Relaxed crystal structures

Ni4Pd5 (I4/mmm), relaxed in r2SCAN:
{"group": "I4/mmm", "cell": {"a": 8.061, "c": 3.651}, "sites": [["Ni", "8h", 0.3311, 0.3311, 0], ["Pd", "8i", 0.3248, 0, 0], ["Pd", "2a", 0, 0, 0]]}

VAg4Au4 (I4/mmm), relaxed in r2SCAN:
{"group": "I4/mmm", "cell": {"a": 8.982, "c": 3.85}, "sites": [["Au", "8h", 0.3372, 0.3372, 0], ["Ag", "8i", 0.3342, 0, 0], ["V", "2a", 0, 0, 0]]}

CoNi4Pd4 (I4/mmm), relaxed in r2SCAN:
{"group": "I4/mmm", "cell": {"a": 7.915, "c": 3.676}, "sites": [["Pd", "8h", 0.3338, 0.3338, 0], ["Ni", "8i", 0.344, 0, 0], ["Co", "2a", 0, 0, 0]]}

MnNi8 (I4/mmm), relaxed in r2SCAN:
{"group": "I4/mmm", "cell": {"a": 7.45, "c": 3.503}, "sites": [["Ni", "8h", 0.3315, 0.3315, 0], ["Ni", "8i", 0.3352, 0, 0], ["Mn", "2a", 0, 0, 0]]}
